Relaxed surfaces of Ag4Ti5 (P4/nmm)

Miller indices refer to the conventional cell with roughly a = 2.9 Å, c = 36.2 Å. A slab's termination, or an adsorbate's site, needn't be the most stable one. Unless it was free, the lattice is the bulk crystal's, which may come from another functional.

A (001) slab (8 Ag and 10 Ti atoms), relaxed in RPBE with the first 14 atoms held:
18
Lattice="2.95 0 0 0 2.95 0 0 0 49.8705" pbc="T T F"
Ti 0.738 0.738 11.38
Ag 2.213 2.213 13.515
Ag 0.738 0.738 15.687
Ti 2.213 2.213 17.82
Ti 0.738 0.738 19.713
Ag 2.213 2.213 21.851
Ti 0.738 0.738 23.99
Ti 2.213 2.213 25.884
Ag 0.738 0.738 28.017
Ag 2.213 2.213 30.191
Ti 0.738 0.738 32.324
Ti 2.213 2.213 34.218
Ag 0.738 0.738 36.357
Ti 2.213 2.213 38.495
Ag 0.738 0.738 7.389
Ti 2.213 2.213 9.479
Ti 0.738 0.738 40.393
Ag 2.213 2.213 42.482

A (001) slab with Cl added as an adsorbate (32 Ag, 1 Cl and 40 Ti atoms), relaxed in RPBE with the first 64 atoms held:
73
Lattice="5.9 0 0 0 5.9 0 0 0 49.8705" pbc="T T F"
Ag 0.738 0.738 6.139
Ag 3.688 0.738 6.139
Ag 0.738 3.688 6.139
Ag 3.688 3.688 6.139
Ti 2.213 2.213 8.229
Ti 5.163 2.213 8.229
Ti 2.213 5.163 8.229
Ti 5.163 5.163 8.229
Ti 0.738 0.738 10.13
Ti 3.688 0.738 10.13
Ti 0.738 3.688 10.13
Ti 3.688 3.688 10.13
Ag 2.213 2.213 12.265
Ag 5.163 2.213 12.265
Ag 2.213 5.163 12.265
Ag 5.163 5.163 12.265
Ag 0.738 0.738 14.437
Ag 3.688 0.738 14.437
Ag 0.738 3.688 14.437
Ag 3.688 3.688 14.437
Ti 2.213 2.213 16.57
Ti 5.163 2.213 16.57
Ti 2.213 5.163 16.57
Ti 5.163 5.163 16.57
Ti 0.738 0.738 18.463
Ti 3.688 0.738 18.463
Ti 0.738 3.688 18.463
Ti 3.688 3.688 18.463
Ag 2.213 2.213 20.601
Ag 5.163 2.213 20.601
Ag 2.213 5.163 20.601
Ag 5.163 5.163 20.601
Ti 0.738 0.738 22.74
Ti 3.688 0.738 22.74
Ti 0.738 3.688 22.74
Ti 3.688 3.688 22.74
Ti 2.213 2.213 24.634
Ti 5.163 2.213 24.634
Ti 2.213 5.163 24.634
Ti 5.163 5.163 24.634
Ag 0.738 0.738 26.767
Ag 3.688 0.738 26.767
Ag 0.738 3.688 26.767
Ag 3.688 3.688 26.767
Ag 2.213 2.213 28.941
Ag 5.163 2.213 28.941
Ag 2.213 5.163 28.941
Ag 5.163 5.163 28.941
Ti 0.738 0.738 31.074
Ti 3.688 0.738 31.074
Ti 0.738 3.688 31.074
Ti 3.688 3.688 31.074
Ti 2.213 2.213 32.968
Ti 5.163 2.213 32.968
Ti 2.213 5.163 32.968
Ti 5.163 5.163 32.968
Ag 0.738 0.738 35.107
Ag 3.688 0.738 35.107
Ag 0.738 3.688 35.107
Ag 3.688 3.688 35.107
Ti 2.213 2.213 37.245
Ti 5.163 2.213 37.245
Ti 2.213 5.163 37.245
Ti 5.163 5.163 37.245
Ti 0.738 0.738 39.109
Ti 3.687 0.738 39.145
Ti 0.738 3.687 39.145
Ti 3.688 3.688 39.209
Ag 2.223 2.223 41.277
Ag 5.153 2.224 41.277
Ag 2.224 5.153 41.277
Ag 5.153 5.153 41.275
Cl 0.74 0.74 43.18

A (001) slab with Cl added as an adsorbate (32 Ag, 1 Cl and 40 Ti atoms), relaxed in RPBE with the first 64 atoms held:
73
Lattice="5.9 0 0 0 5.9 0 0 0 49.8705" pbc="T T F"
Ag 0.738 0.738 6.139
Ag 3.688 0.738 6.139
Ag 0.738 3.688 6.139
Ag 3.688 3.688 6.139
Ti 2.213 2.213 8.229
Ti 5.163 2.213 8.229
Ti 2.213 5.163 8.229
Ti 5.163 5.163 8.229
Ti 0.738 0.738 10.13
Ti 3.688 0.738 10.13
Ti 0.738 3.688 10.13
Ti 3.688 3.688 10.13
Ag 2.213 2.213 12.265
Ag 5.163 2.213 12.265
Ag 2.213 5.163 12.265
Ag 5.163 5.163 12.265
Ag 0.738 0.738 14.437
Ag 3.688 0.738 14.437
Ag 0.738 3.688 14.437
Ag 3.688 3.688 14.437
Ti 2.213 2.213 16.57
Ti 5.163 2.213 16.57
Ti 2.213 5.163 16.57
Ti 5.163 5.163 16.57
Ti 0.738 0.738 18.463
Ti 3.688 0.738 18.463
Ti 0.738 3.688 18.463
Ti 3.688 3.688 18.463
Ag 2.213 2.213 20.601
Ag 5.163 2.213 20.601
Ag 2.213 5.163 20.601
Ag 5.163 5.163 20.601
Ti 0.738 0.738 22.74
Ti 3.688 0.738 22.74
Ti 0.738 3.688 22.74
Ti 3.688 3.688 22.74
Ti 2.213 2.213 24.634
Ti 5.163 2.213 24.634
Ti 2.213 5.163 24.634
Ti 5.163 5.163 24.634
Ag 0.738 0.738 26.767
Ag 3.688 0.738 26.767
Ag 0.738 3.688 26.767
Ag 3.688 3.688 26.767
Ag 2.213 2.213 28.941
Ag 5.163 2.213 28.941
Ag 2.213 5.163 28.941
Ag 5.163 5.163 28.941
Ti 0.738 0.738 31.074
Ti 3.688 0.738 31.074
Ti 0.738 3.688 31.074
Ti 3.688 3.688 31.074
Ti 2.213 2.213 32.968
Ti 5.163 2.213 32.968
Ti 2.213 5.163 32.968
Ti 5.163 5.163 32.968
Ag 0.738 0.738 35.107
Ag 3.688 0.738 35.107
Ag 0.738 3.688 35.107
Ag 3.688 3.688 35.107
Ti 2.213 2.213 37.245
Ti 5.163 2.213 37.245
Ti 2.213 5.163 37.245
Ti 5.163 5.163 37.245
Ti 0.741 0.738 39.134
Ti 3.684 0.738 39.134
Ti 0.761 3.688 39.171
Ti 3.664 3.688 39.171
Ag 5.163 2.221 41.233
Ag 5.163 5.154 41.233
Ag 2.213 2.23 41.327
Ag 2.213 5.145 41.327
Cl 2.213 0.738 43.435

A (001) slab with Cl added as an adsorbate (32 Ag, 1 Cl and 40 Ti atoms), relaxed in RPBE with the first 64 atoms held:
73
Lattice="5.9 0 0 0 5.9 0 0 0 49.8705" pbc="T T F"
Ag 2.213 2.213 6.139
Ag 5.163 2.213 6.139
Ag 2.213 5.163 6.139
Ag 5.163 5.163 6.139
Ti 0.738 0.738 8.228
Ti 3.688 0.738 8.228
Ti 0.738 3.688 8.228
Ti 3.688 3.688 8.228
Ti 2.213 2.213 10.126
Ti 5.163 2.213 10.126
Ti 2.213 5.163 10.126
Ti 5.163 5.163 10.126
Ag 0.738 0.738 12.264
Ag 3.688 0.738 12.264
Ag 0.738 3.688 12.264
Ag 3.688 3.688 12.264
Ti 2.213 2.213 14.402
Ti 5.163 2.213 14.402
Ti 2.213 5.163 14.402
Ti 5.163 5.163 14.402
Ti 0.738 0.738 16.296
Ti 3.688 0.738 16.296
Ti 0.738 3.688 16.296
Ti 3.688 3.688 16.296
Ag 2.213 2.213 18.43
Ag 5.163 2.213 18.43
Ag 2.213 5.163 18.43
Ag 5.163 5.163 18.43
Ag 0.738 0.738 20.604
Ag 3.688 0.738 20.604
Ag 0.738 3.688 20.604
Ag 3.688 3.688 20.604
Ti 2.213 2.213 22.737
Ti 5.163 2.213 22.737
Ti 2.213 5.163 22.737
Ti 5.163 5.163 22.737
Ti 0.738 0.738 24.631
Ti 3.688 0.738 24.631
Ti 0.738 3.688 24.631
Ti 3.688 3.688 24.631
Ag 2.213 2.213 26.77
Ag 5.163 2.213 26.77
Ag 2.213 5.163 26.77
Ag 5.163 5.163 26.77
Ti 0.738 0.738 28.908
Ti 3.688 0.738 28.908
Ti 0.738 3.688 28.908
Ti 3.688 3.688 28.908
Ti 2.213 2.213 30.8
Ti 5.163 2.213 30.8
Ti 2.213 5.163 30.8
Ti 5.163 5.163 30.8
Ag 0.738 0.738 32.933
Ag 3.688 0.738 32.933
Ag 0.738 3.688 32.933
Ag 3.688 3.688 32.933
Ag 2.213 2.213 35.105
Ag 5.163 2.213 35.105
Ag 2.213 5.163 35.105
Ag 5.163 5.163 35.105
Ti 0.738 0.738 37.241
Ti 3.688 0.738 37.241
Ti 0.738 3.688 37.241
Ti 3.688 3.688 37.241
Ti 2.206 2.206 39.153
Ti 5.169 2.206 39.153
Ti 2.206 5.169 39.153
Ti 5.169 5.169 39.153
Ag 3.688 3.688 41.245
Ag 0.738 0.738 41.287
Ag 3.688 0.738 41.301
Ag 0.738 3.688 41.301
Cl 0.738 0.738 43.698
